Relaxed structures from a DFT study of C at the Σ7 (321)[-111] symmetric tilt grain boundary in bcc W

They can include metastable forms and reference structures, such as a clean host or a free molecule. Learned potentials proposed many of the starting structures, and made any amorphous part.

A periodic cell (CW150), relaxed in r2SCAN with the first 20 atoms held:
151
Lattice="7.3185 6.8458 0 -6.4037 6.8458 0 0 0 25.9923" pbc="T T T"
W 0.449 1.199 0.609
W -3.21 8.045 0.609
W -0.466 8.045 0.609
W 2.279 8.045 0.609
W 5.023 8.045 0.609
W -3.27 3.723 1.105
W -0.526 3.723 1.105
W 2.218 3.723 1.105
W -1.441 10.569 1.105
W 1.303 10.569 1.105
W -4.956 8.118 24.26
W -2.211 8.118 24.26
W 0.534 8.118 24.26
W 3.278 8.118 24.26
W 6.022 8.118 24.26
W -4.142 5.716 25.335
W -1.397 5.716 25.335
W 1.347 5.716 25.335
W 4.092 5.716 25.335
W 0.432 12.562 25.335
W -4.144 6.09 2.151
W -1.4 6.09 2.151
W 1.346 6.091 2.151
W 4.09 6.091 2.151
W 0.43 12.936 2.152
W -1.388 1.74 3.015
W 1.357 1.739 3.013
W -2.302 8.585 3.014
W 0.443 8.586 3.014
W 3.187 8.586 3.015
W -2.312 4.152 3.778
W 0.432 4.152 3.773
W 3.178 4.153 3.774
W -0.481 10.999 3.775
W 2.262 10.998 3.776
W -5.97 6.602 4.67
W -3.225 6.602 4.671
W -0.481 6.603 4.669
W 2.264 6.605 4.668
W 5.009 6.604 4.671
W -0.476 2.213 5.513
W 2.27 2.213 5.51
W -1.386 9.059 5.511
W 1.356 9.06 5.517
W 4.099 9.061 5.516
W -4.13 4.647 6.335
W -1.388 4.645 6.331
W 1.359 4.646 6.327
W 4.107 4.649 6.328
W 0.445 11.493 6.333
W -5.036 7.104 7.194
W -2.291 7.104 7.192
W 0.452 7.108 7.191
W 3.198 7.11 7.195
W 5.939 7.109 7.198
W -3.185 9.542 8.049
W -2.286 2.705 8.082
W 0.457 2.701 8.057
W -0.452 9.548 8.071
W 2.29 9.548 8.079
W -3.208 5.122 8.85
W -0.467 5.126 8.838
W 2.287 5.143 8.826
W 5.033 5.132 8.844
W 1.367 11.975 8.85
W -0.436 0.777 9.735
W -4.095 7.599 9.726
W -1.346 7.607 9.73
W 1.386 7.619 9.733
W 4.136 7.62 9.743
W 1.48 3.168 10.593
W -2.225 10.012 10.693
W 0.505 10.002 10.711
W 3.25 10.005 10.724
W -1.327 3.163 10.752
W 0.417 5.583 11.246
W 3.179 5.61 11.233
W -5.086 5.594 11.26
W -2.346 5.603 11.258
W 5.906 5.604 11.259
W 0.535 1.221 12.345
W -3.13 7.981 12.324
W -0.399 7.971 12.34
W 2.332 7.962 12.349
W 5.074 7.975 12.371
C 0.564 3.539 12.461
W -4.131 5.647 13.609
W -1.406 5.642 13.618
W 1.354 5.584 13.602
W 4.104 5.613 13.598
W 0.452 12.491 13.608
W 2.334 3.079 14.119
W -1.34 9.949 14.107
W 1.403 9.962 14.113
W 4.134 9.964 14.132
W -0.477 3.13 14.217
W -0.449 7.579 15.149
W 2.285 7.582 15.145
W 0.447 0.753 15.157
W -3.193 7.581 15.159
W 5.025 7.584 15.17
W -2.297 5.098 16.036
W 0.454 5.097 16.034
W 3.196 5.095 16.015
W -0.46 11.944 16.014
W 2.284 11.946 16.02
W -1.38 2.676 16.827
W 1.377 2.682 16.797
W -2.274 9.527 16.777
W 0.466 9.53 16.775
W 3.203 9.529 16.786
W -4.104 7.085 17.677
W -1.355 7.083 17.678
W 1.388 7.083 17.676
W 4.126 7.076 17.678
W 6.874 7.079 17.683
W -3.191 4.632 18.53
W -0.444 4.631 18.535
W 2.303 4.627 18.524
W -1.358 11.472 18.521
W 1.386 11.475 18.523
W 0.478 2.199 19.347
W -3.182 9.045 19.341
W -0.44 9.046 19.338
W 2.303 9.045 19.34
W 5.047 9.045 19.346
W -5.017 6.589 20.203
W -2.273 6.59 20.202
W 0.473 6.59 20.203
W 3.217 6.587 20.203
W 5.961 6.587 20.202
W -1.359 4.149 21.084
W 4.131 4.15 21.08
W 1.387 4.15 21.083
W 0.471 10.995 21.08
W 3.214 10.995 21.084
W -0.428 1.725 21.856
W -4.086 8.571 21.854
W -1.342 8.572 21.853
W 1.402 8.571 21.854
W 4.145 8.57 21.856
W -3.194 6.093 22.737
W -0.45 6.092 22.737
W 2.295 6.092 22.738
W 5.039 6.09 22.738
W 1.379 12.937 22.737
W -2.302 3.7 23.712
W 0.443 3.7 23.71
W 3.188 3.699 23.711
W -0.472 10.545 23.71
W 2.273 10.546 23.709

A periodic cell (CW150), relaxed in r2SCAN with the first 20 atoms held:
151
Lattice="7.3185 6.8458 0 -6.4037 6.8458 0 0 0 25.9923" pbc="T T T"
W 0.449 1.199 0.609
W -3.21 8.045 0.609
W -0.466 8.045 0.609
W 2.279 8.045 0.609
W 5.023 8.045 0.609
W -3.27 3.723 1.105
W -0.526 3.723 1.105
W 2.218 3.723 1.105
W -1.441 10.569 1.105
W 1.303 10.569 1.105
W -4.956 8.118 24.26
W -2.211 8.118 24.26
W 0.534 8.118 24.26
W 3.278 8.118 24.26
W 6.022 8.118 24.26
W -4.142 5.716 25.335
W -1.397 5.716 25.335
W 1.347 5.716 25.335
W 4.092 5.716 25.335
W 0.432 12.562 25.335
W -4.153 6.086 2.149
W -1.409 6.086 2.149
W 1.335 6.086 2.148
W 4.08 6.086 2.148
W 0.42 12.931 2.147
W -1.399 1.731 3.013
W 1.346 1.731 3.013
W -2.313 8.577 3.012
W 0.432 8.576 3.013
W 3.176 8.577 3.013
W -2.326 4.143 3.771
W 0.418 4.143 3.771
W 3.161 4.143 3.77
W -0.497 10.989 3.77
W 2.247 10.989 3.771
W -5.987 6.591 4.665
W -3.243 6.589 4.666
W -0.499 6.589 4.666
W 2.245 6.589 4.664
W 4.989 6.59 4.663
W -0.496 2.198 5.509
W 2.249 2.198 5.509
W -1.41 9.043 5.508
W 1.336 9.044 5.509
W 4.079 9.045 5.511
W -4.152 4.63 6.327
W -1.408 4.629 6.329
W 1.335 4.63 6.327
W 4.081 4.631 6.323
W 0.422 11.475 6.323
W -5.061 7.085 7.186
W -2.316 7.085 7.187
W 0.43 7.087 7.186
W 3.171 7.088 7.187
W 5.916 7.088 7.184
W -2.313 2.683 8.064
W 0.434 2.682 8.063
W -3.225 9.524 8.056
W -0.479 9.526 8.056
W 2.263 9.527 8.064
W -3.234 5.106 8.847
W -0.492 5.106 8.847
W 2.253 5.11 8.836
W 4.996 5.108 8.829
W 1.338 11.952 8.834
W -0.482 0.734 9.706
W -4.133 7.582 9.722
W -1.372 7.578 9.711
W 1.361 7.586 9.724
W 4.1 7.586 9.724
W -2.25 10.004 10.645
W -1.358 3.129 10.684
W 1.39 3.134 10.664
W 0.482 9.985 10.682
W 3.219 9.977 10.688
W -5.111 5.547 11.247
W 3.13 5.567 11.249
W 5.872 5.577 11.245
W -2.356 5.559 11.271
W 0.388 5.564 11.258
W -3.044 8.008 12.226
W 0.459 1.143 12.281
W -0.381 7.992 12.332
W 2.325 7.975 12.332
W 5.046 7.975 12.338
W 1.385 5.644 13.61
W 4.116 5.634 13.603
W -4.149 5.715 13.616
W -1.363 5.669 13.618
W 0.405 12.469 13.607
C -4.452 7.882 13.726
W -0.473 3.168 14.099
W -1.314 9.973 14.124
W 1.43 9.989 14.098
W 4.156 9.998 14.092
W 2.315 3.132 14.212
W 2.32 7.611 15.148
W 5.041 7.609 15.149
W 0.46 0.763 15.164
W -0.388 7.616 15.166
W -3.061 7.587 15.257
W -2.259 5.109 16.022
W 0.481 5.12 16.028
W 3.225 5.117 16.023
W -0.436 11.97 16.029
W 2.304 11.961 16.027
W -1.34 2.698 16.774
W 1.405 2.703 16.798
W -2.235 9.562 16.814
W 0.499 9.556 16.789
W 3.235 9.553 16.78
W -4.089 7.1 17.684
W -1.319 7.097 17.698
W 1.417 7.101 17.68
W 4.153 7.106 17.678
W 6.888 7.099 17.698
W -3.165 4.642 18.526
W -0.421 4.642 18.526
W 2.324 4.65 18.532
W -1.338 11.494 18.535
W 1.409 11.491 18.532
W -0.417 9.06 19.349
W 2.324 9.061 19.343
W 5.064 9.061 19.345
W 0.491 2.214 19.352
W -3.166 9.059 19.351
W -5.001 6.6 20.211
W -2.257 6.6 20.204
W 0.491 6.6 20.207
W 3.233 6.602 20.206
W 5.976 6.602 20.207
W -1.346 4.161 21.084
W 1.398 4.16 21.085
W 4.145 4.16 21.084
W 0.485 11.005 21.084
W 3.229 11.005 21.085
W -0.419 1.735 21.856
W -4.077 8.579 21.858
W -1.332 8.58 21.858
W 1.413 8.58 21.857
W 4.156 8.581 21.856
W -3.186 6.097 22.739
W -0.443 6.098 22.737
W 2.303 6.097 22.739
W 5.047 6.097 22.739
W 1.388 12.943 22.736
W -2.296 3.702 23.712
W 0.448 3.703 23.711
W 3.192 3.702 23.712
W -0.467 10.549 23.712
W 2.277 10.549 23.71

A periodic cell (CW150), relaxed in r2SCAN with the first 20 atoms held:
151
Lattice="7.3185 6.8458 0 -6.4037 6.8458 0 0 0 25.9923" pbc="T T T"
W 0.449 1.199 0.609
W -3.21 8.045 0.609
W -0.466 8.045 0.609
W 2.279 8.045 0.609
W 5.023 8.045 0.609
W -3.27 3.723 1.105
W -0.526 3.723 1.105
W 2.218 3.723 1.105
W -1.441 10.569 1.105
W 1.303 10.569 1.105
W -4.956 8.118 24.26
W -2.211 8.118 24.26
W 0.534 8.118 24.26
W 3.278 8.118 24.26
W 6.022 8.118 24.26
W -4.142 5.716 25.335
W -1.397 5.716 25.335
W 1.347 5.716 25.335
W 4.092 5.716 25.335
W 0.432 12.562 25.335
W -4.16 6.077 2.151
W -1.415 6.077 2.151
W 1.329 6.078 2.151
W 4.074 6.077 2.151
W 0.414 12.922 2.151
W -1.406 1.715 3.016
W 1.339 1.716 3.016
W -2.32 8.562 3.017
W 0.423 8.562 3.018
W 3.168 8.562 3.017
W -2.336 4.125 3.774
W 0.408 4.125 3.773
W 3.153 4.125 3.773
W -0.506 10.971 3.774
W 2.237 10.971 3.774
W -5.999 6.566 4.669
W -3.256 6.566 4.671
W -0.512 6.567 4.67
W 2.231 6.566 4.668
W 4.977 6.566 4.668
W -0.508 2.17 5.511
W 2.236 2.17 5.513
W -1.426 9.016 5.516
W 1.318 9.017 5.513
W 4.063 9.016 5.511
W -4.168 4.598 6.335
W -1.426 4.598 6.331
W 1.317 4.597 6.33
W 4.061 4.597 6.33
W 0.404 11.442 6.332
W -5.078 7.048 7.195
W -2.335 7.049 7.198
W 0.403 7.049 7.195
W 3.148 7.048 7.19
W 5.896 7.047 7.187
W -2.332 2.636 8.058
W 0.416 2.636 8.061
W -3.248 9.485 8.069
W -0.51 9.487 8.07
W 2.236 9.485 8.063
W 4.971 5.064 8.849
W -3.255 5.064 8.861
W -0.518 5.063 8.854
W 2.22 5.066 8.851
W 1.318 11.91 8.853
W -0.49 0.674 9.714
W -4.147 7.524 9.735
W -1.417 7.53 9.743
W 1.322 7.54 9.728
W 4.068 7.529 9.713
W -1.406 3.071 10.624
W 1.341 3.087 10.678
W -2.318 9.946 10.688
W 0.436 9.943 10.679
W 3.174 9.936 10.658
W -5.115 5.503 11.281
W -2.372 5.479 11.315
W 0.351 5.504 11.283
W 3.093 5.515 11.262
W 5.846 5.51 11.266
W 0.442 1.083 12.281
W 4.994 7.932 12.261
W -3.215 7.976 12.332
W -0.474 7.984 12.322
W 2.275 7.965 12.318
W -0.52 3.328 13.43
W 4.084 5.689 13.61
W -4.164 5.751 13.644
W 1.358 5.772 13.607
W 0.421 12.559 13.616
W -1.434 5.824 13.666
W 4.122 10.063 14.011
W 2.286 3.176 14.076
W -1.324 10.015 14.081
W 1.408 10.036 14.064
W 5.046 7.69 15.08
W 0.492 0.882 15.15
C 0.375 3.032 15.238
W -3.178 7.687 15.182
W -0.412 7.697 15.172
W 2.321 7.672 15.152
W 0.473 5.111 15.985
W -2.293 5.186 16.031
W 3.235 5.178 16.027
W -0.435 12.024 16.014
W 2.291 12.012 16.022
W -1.311 2.764 16.717
W -2.216 9.606 16.789
W 0.507 9.601 16.775
W 3.248 9.604 16.755
W 1.532 2.73 16.933
W -4.061 7.123 17.692
W -1.311 7.134 17.68
W 1.425 7.145 17.672
W 4.175 7.159 17.651
W 6.914 7.153 17.665
W -3.154 4.671 18.516
W -0.403 4.677 18.52
W 2.349 4.707 18.536
W -1.317 11.54 18.524
W 1.418 11.53 18.522
W -0.405 9.095 19.34
W 2.337 9.093 19.329
W 5.081 9.094 19.326
W 0.5 2.245 19.362
W -3.131 9.087 19.365
W -4.988 6.624 20.205
W -2.241 6.624 20.202
W 0.502 6.629 20.199
W 3.249 6.639 20.2
W 5.988 6.633 20.198
W -1.338 4.181 21.077
W 1.412 4.184 21.084
W 4.156 4.185 21.08
W 0.495 11.027 21.076
W 3.239 11.024 21.076
W -0.414 1.754 21.858
W -4.07 8.599 21.858
W -1.32 8.598 21.86
W 1.42 8.599 21.852
W 4.163 8.6 21.852
W -3.18 6.109 22.734
W -0.434 6.11 22.732
W 2.311 6.112 22.734
W 5.056 6.113 22.732
W 1.394 12.955 22.734
W -2.292 3.71 23.703
W 0.452 3.71 23.708
W 3.197 3.711 23.707
W -0.463 10.556 23.705
W 2.281 10.555 23.704

A periodic cell (CW150), relaxed in r2SCAN with the first 20 atoms held:
151
Lattice="7.3185 6.8458 0 -6.4037 6.8458 0 0 0 25.9923" pbc="T T T"
W 0.449 1.199 0.609
W -3.21 8.045 0.609
W -0.466 8.045 0.609
W 2.279 8.045 0.609
W 5.023 8.045 0.609
W -3.27 3.723 1.105
W -0.526 3.723 1.105
W 2.218 3.723 1.105
W -1.441 10.569 1.105
W 1.303 10.569 1.105
W -4.956 8.118 24.26
W -2.211 8.118 24.26
W 0.534 8.118 24.26
W 3.278 8.118 24.26
W 6.022 8.118 24.26
W -4.142 5.716 25.335
W -1.397 5.716 25.335
W 1.347 5.716 25.335
W 4.092 5.716 25.335
W 0.432 12.562 25.335
W -1.411 6.08 2.15
W -4.156 6.079 2.15
W 1.334 6.08 2.15
W 4.077 6.08 2.151
W 0.419 12.925 2.151
W -1.401 1.719 3.016
W 1.343 1.72 3.016
W -2.315 8.566 3.015
W 0.429 8.566 3.017
W 3.173 8.566 3.017
W -2.331 4.13 3.771
W 0.415 4.13 3.773
W 3.161 4.13 3.773
W -0.5 10.976 3.775
W 2.244 10.975 3.775
W -5.993 6.571 4.67
W -3.247 6.572 4.669
W -0.503 6.572 4.668
W 2.241 6.573 4.671
W 4.985 6.573 4.67
W -0.501 2.178 5.512
W 2.246 2.177 5.51
W -1.414 9.024 5.515
W 1.33 9.024 5.514
W 4.073 9.023 5.514
W -4.16 4.605 6.331
W -1.416 4.607 6.33
W 1.332 4.605 6.328
W 4.072 4.606 6.334
W 0.413 11.454 6.333
W -5.066 7.056 7.192
W -2.322 7.059 7.19
W 0.421 7.06 7.194
W 3.165 7.058 7.198
W 5.905 7.057 7.196
W 0.427 2.642 8.047
W -2.322 2.649 8.069
W -3.235 9.496 8.065
W -0.489 9.498 8.065
W 2.254 9.5 8.07
W -0.498 5.067 8.836
W -3.241 5.074 8.851
W 2.238 5.075 8.857
W 4.988 5.078 8.858
W 1.33 11.922 8.851
W -0.474 0.708 9.726
W -4.124 7.525 9.722
W 4.085 7.542 9.744
W -1.391 7.55 9.723
W 1.355 7.558 9.731
W -1.384 3.099 10.663
W 1.379 3.092 10.66
W -2.259 9.928 10.666
W 0.464 9.956 10.696
W 3.207 9.958 10.692
W -5.109 5.535 11.27
W -2.354 5.52 11.277
W 3.131 5.519 11.284
W 5.863 5.528 11.271
W 0.346 5.58 11.258
W 0.459 1.079 12.312
W -3.174 7.932 12.325
W -0.44 7.981 12.337
W 2.303 7.984 12.343
W 5.049 7.973 12.328
C 1.413 4.169 12.429
W -4.116 5.669 13.624
W -1.394 5.707 13.646
W 4.133 5.729 13.635
W 0.462 12.53 13.619
W 1.345 5.8 13.669
W 2.375 3.139 13.962
W -0.414 3.164 14.112
W -1.307 10.006 14.089
W 1.439 10.007 14.104
W 4.192 10.002 14.096
W 0.521 0.814 15.142
W -3.154 7.616 15.169
W 5.087 7.647 15.159
W -0.423 7.655 15.171
W 2.35 7.69 15.195
W -2.264 5.148 16.037
W 0.487 5.152 16.042
W 3.219 5.158 16.015
W -0.431 11.994 16.024
W 2.311 11.991 16.028
W -1.319 2.738 16.773
W 1.423 2.737 16.774
W -2.251 9.583 16.766
W 0.497 9.583 16.788
W 3.252 9.584 16.79
W -4.071 7.129 17.678
W -1.326 7.129 17.686
W 1.417 7.132 17.689
W 4.17 7.129 17.684
W 6.91 7.131 17.672
W -3.159 4.67 18.531
W -0.417 4.668 18.531
W 2.33 4.67 18.524
W -1.332 11.516 18.519
W 1.414 11.517 18.526
W 0.501 2.236 19.338
W -3.159 9.084 19.337
W -0.419 9.084 19.34
W 2.33 9.083 19.345
W 5.076 9.08 19.342
W -4.995 6.621 20.2
W -2.251 6.62 20.204
W 0.494 6.62 20.206
W 3.239 6.618 20.202
W 5.984 6.619 20.201
W -1.34 4.173 21.082
W 1.405 4.173 21.08
W 4.148 4.174 21.079
W 0.488 11.021 21.079
W 3.233 11.02 21.081
W -0.414 1.746 21.855
W -4.075 8.593 21.855
W -1.331 8.594 21.855
W 1.414 8.593 21.855
W 4.16 8.592 21.855
W -3.183 6.106 22.734
W -0.439 6.106 22.735
W 2.306 6.106 22.735
W 5.05 6.105 22.734
W 1.391 12.951 22.735
W -2.295 3.707 23.707
W 0.45 3.707 23.708
W 3.194 3.708 23.708
W -0.466 10.553 23.709
W 2.279 10.553 23.708

A periodic cell (CW150), relaxed in r2SCAN with the first 20 atoms held:
151
Lattice="7.3185 6.8458 0 -6.4037 6.8458 0 0 0 25.9923" pbc="T T T"
W 0.449 1.199 0.609
W -3.21 8.045 0.609
W -0.466 8.045 0.609
W 2.279 8.045 0.609
W 5.023 8.045 0.609
W -3.27 3.723 1.105
W -0.526 3.723 1.105
W 2.218 3.723 1.105
W -1.441 10.569 1.105
W 1.303 10.569 1.105
W -4.956 8.118 24.26
W -2.211 8.118 24.26
W 0.534 8.118 24.26
W 3.278 8.118 24.26
W 6.022 8.118 24.26
W -4.142 5.716 25.335
W -1.397 5.716 25.335
W 1.347 5.716 25.335
W 4.092 5.716 25.335
W 0.432 12.562 25.335
W -4.144 6.077 2.15
W -1.399 6.075 2.149
W 1.345 6.076 2.149
W 4.089 6.077 2.149
W 0.431 12.921 2.148
W -1.386 1.715 3.015
W 1.357 1.714 3.014
W -2.3 8.561 3.014
W 0.444 8.56 3.015
W 3.188 8.561 3.016
W -2.312 4.124 3.772
W 0.433 4.123 3.774
W 3.178 4.124 3.772
W -0.482 10.97 3.772
W 2.263 10.97 3.774
W -5.969 6.565 4.667
W -3.223 6.564 4.668
W -0.479 6.565 4.669
W 2.264 6.566 4.669
W 5.008 6.565 4.667
W -0.474 2.17 5.512
W 2.274 2.168 5.509
W -1.386 9.014 5.509
W 1.356 9.015 5.512
W 4.099 9.016 5.514
W -4.128 4.595 6.33
W -1.382 4.598 6.334
W 1.362 4.596 6.329
W 4.105 4.597 6.329
W 0.444 11.443 6.329
W -5.036 7.046 7.184
W -2.286 7.045 7.191
W 0.458 7.045 7.196
W 3.196 7.049 7.193
W 5.941 7.046 7.191
W -2.286 2.637 8.065
W 0.463 2.637 8.052
W -3.189 9.479 8.052
W -0.446 9.48 8.059
W 2.287 9.484 8.069
W 5.024 5.065 8.849
W 1.372 11.908 8.847
W -3.199 5.059 8.851
W -0.451 5.06 8.858
W 2.288 5.063 8.852
W -0.439 0.688 9.719
W -4.086 7.516 9.709
W -1.335 7.516 9.727
W 1.394 7.525 9.742
W 4.13 7.54 9.732
W 1.419 3.062 10.621
W -2.22 9.93 10.646
W -1.325 3.082 10.669
W 0.5 9.941 10.685
W 3.248 9.939 10.681
W -5.07 5.513 11.269
W -2.308 5.493 11.278
W 0.447 5.476 11.321
W 3.164 5.501 11.288
W -0.496 12.37 11.256
W 0.516 1.119 12.3
W -3.107 7.893 12.268
W -0.377 7.947 12.314
W 2.353 7.97 12.336
W 5.104 7.973 12.323
W 2.432 3.324 13.229
W -4.121 5.694 13.625
W -1.381 5.713 13.644
W 4.158 5.74 13.615
W 0.459 12.529 13.609
W 1.355 5.778 13.697
W -1.323 9.995 14.045
W -0.362 3.181 14.142
W 1.432 10.005 14.08
W 4.17 10.013 14.089
C 1.496 4.017 14.947
W 0.483 0.799 15.129
W -3.2 7.681 15.149
W -0.468 7.691 15.154
W 2.314 7.685 15.179
W 5.051 7.667 15.158
W 3.168 5.095 15.974
W -2.321 5.173 16.034
W -0.455 12.001 16.012
W 2.28 11.998 16.021
W 0.331 5.278 16.133
W 1.394 2.772 16.73
W -1.359 2.75 16.787
W -2.256 9.576 16.806
W 0.478 9.595 16.785
W 3.221 9.595 16.783
W -4.098 7.142 17.67
W 4.138 7.131 17.672
W 6.884 7.142 17.667
W -1.371 7.161 17.702
W 1.4 7.158 17.7
W -3.194 4.681 18.535
W 2.294 4.685 18.52
W -1.361 11.531 18.509
W 1.387 11.528 18.526
W -0.462 4.677 18.563
W 0.475 2.243 19.338
W -3.194 9.099 19.342
W -0.438 9.096 19.348
W 2.31 9.095 19.345
W 5.049 9.085 19.342
W -5.015 6.63 20.196
W -2.276 6.632 20.211
W 0.472 6.632 20.213
W 3.221 6.623 20.202
W 5.964 6.627 20.198
W -1.362 4.177 21.09
W 1.384 4.18 21.084
W 4.13 4.182 21.076
W 0.469 11.029 21.075
W 3.213 11.027 21.084
W -0.428 1.751 21.853
W -4.089 8.6 21.855
W -1.346 8.602 21.855
W 1.403 8.6 21.858
W 4.146 8.596 21.853
W -3.195 6.11 22.736
W -0.449 6.11 22.738
W 2.297 6.108 22.735
W 5.041 6.109 22.734
W 1.38 12.957 22.733
W -2.302 3.71 23.709
W 0.444 3.708 23.705
W 3.188 3.71 23.707
W -0.472 10.556 23.707
W 2.272 10.556 23.706

A periodic cell (CW150), relaxed in r2SCAN with the first 20 atoms held:
151
Lattice="7.3185 6.8458 0 -6.4037 6.8458 0 0 0 25.9923" pbc="T T T"
W 0.449 1.199 0.609
W -3.21 8.045 0.609
W -0.466 8.045 0.609
W 2.279 8.045 0.609
W 5.023 8.045 0.609
W -3.27 3.723 1.105
W -0.526 3.723 1.105
W 2.218 3.723 1.105
W -1.441 10.569 1.105
W 1.303 10.569 1.105
W -4.956 8.118 24.26
W -2.211 8.118 24.26
W 0.534 8.118 24.26
W 3.278 8.118 24.26
W 6.022 8.118 24.26
W -4.142 5.716 25.335
W -1.397 5.716 25.335
W 1.347 5.716 25.335
W 4.092 5.716 25.335
W 0.432 12.562 25.335
W -4.15 6.081 2.149
W -1.404 6.081 2.149
W 1.339 6.081 2.148
W 4.082 6.082 2.148
W 0.425 12.925 2.147
W -1.393 1.723 3.012
W 1.35 1.722 3.012
W -2.307 8.568 3.013
W 0.437 8.568 3.014
W 3.181 8.569 3.014
W -2.321 4.133 3.771
W 0.424 4.132 3.771
W 3.169 4.133 3.769
W -0.49 10.979 3.77
W 2.254 10.979 3.772
W -5.98 6.576 4.664
W -3.234 6.575 4.666
W -0.492 6.576 4.668
W 2.252 6.577 4.666
W 4.997 6.576 4.662
W -0.488 2.183 5.507
W 2.261 2.18 5.506
W -1.398 9.026 5.506
W 1.342 9.028 5.511
W 4.085 9.03 5.51
W -4.143 4.611 6.33
W -1.399 4.613 6.332
W 1.346 4.612 6.323
W 4.09 4.612 6.324
W 0.43 11.457 6.325
W -5.049 7.06 7.18
W -2.303 7.062 7.191
W 0.438 7.063 7.195
W 3.178 7.069 7.187
W 5.922 7.065 7.183
W 0.442 2.656 8.039
W -3.206 9.497 8.043
W -2.307 2.661 8.061
W -0.466 9.5 8.059
W 2.268 9.505 8.069
W 2.268 5.09 8.84
W 5.006 5.086 8.836
W 1.351 11.927 8.845
W -3.217 5.081 8.855
W -0.472 5.082 8.857
W -0.474 0.708 9.69
W -4.114 7.538 9.709
W -1.365 7.541 9.736
W 1.365 7.553 9.74
W 4.1 7.566 9.725
W 1.392 3.094 10.583
W -2.247 9.96 10.634
W -1.355 3.103 10.664
W 0.475 9.97 10.692
W 3.226 9.965 10.687
W 5.883 5.556 11.248
W -5.091 5.544 11.27
W -2.328 5.531 11.287
W 0.424 5.487 11.319
W 3.151 5.554 11.264
W 0.473 1.107 12.254
W -3.149 7.949 12.291
W -0.41 7.982 12.32
W 2.326 7.987 12.337
W 5.078 7.997 12.331
W 2.415 3.492 13.146
W -4.134 5.669 13.641
W 4.138 5.748 13.627
W 0.444 12.505 13.612
W -1.398 5.732 13.666
W 1.334 5.823 13.677
C 1.605 1.812 13.92
W -0.34 3.209 14.12
W -1.301 10.012 14.053
W 1.434 10 14.094
W 4.207 10.032 14.081
W -3.205 7.726 15.143
W 0.437 0.721 15.227
W -0.444 7.678 15.172
W 2.33 7.689 15.186
W 5.06 7.665 15.159
W 3.201 5.138 16.016
W -2.284 5.159 16.038
W -0.463 11.986 16.025
W 2.299 11.977 16.039
W 0.468 5.154 16.053
W -1.339 2.726 16.78
W 1.391 2.742 16.837
W -2.271 9.588 16.8
W 0.484 9.584 16.794
W 3.236 9.582 16.792
W -4.094 7.13 17.673
W -1.351 7.133 17.677
W 1.397 7.132 17.69
W 4.139 7.119 17.683
W 6.867 7.104 17.715
W -3.176 4.671 18.532
W -0.442 4.675 18.534
W 2.314 4.671 18.529
W -1.35 11.509 18.535
W 1.396 11.509 18.534
W 0.486 2.236 19.338
W -0.432 9.08 19.346
W 2.317 9.079 19.347
W 5.059 9.083 19.347
W -3.171 9.078 19.355
W -5.006 6.617 20.207
W -2.265 6.62 20.205
W 0.478 6.62 20.206
W 3.225 6.617 20.207
W 5.967 6.62 20.216
W -1.352 4.171 21.085
W 1.392 4.173 21.083
W 4.137 4.173 21.086
W 0.477 11.017 21.085
W 3.221 11.018 21.083
W -0.423 1.745 21.86
W -4.085 8.592 21.855
W -1.338 8.592 21.86
W 1.407 8.591 21.858
W 4.151 8.593 21.858
W -3.189 6.105 22.736
W -0.446 6.104 22.737
W 2.298 6.105 22.737
W 5.044 6.103 22.738
W 1.385 12.95 22.737
W -2.3 3.706 23.706
W 0.446 3.707 23.711
W 3.189 3.707 23.711
W -0.469 10.552 23.71
W 2.275 10.553 23.71
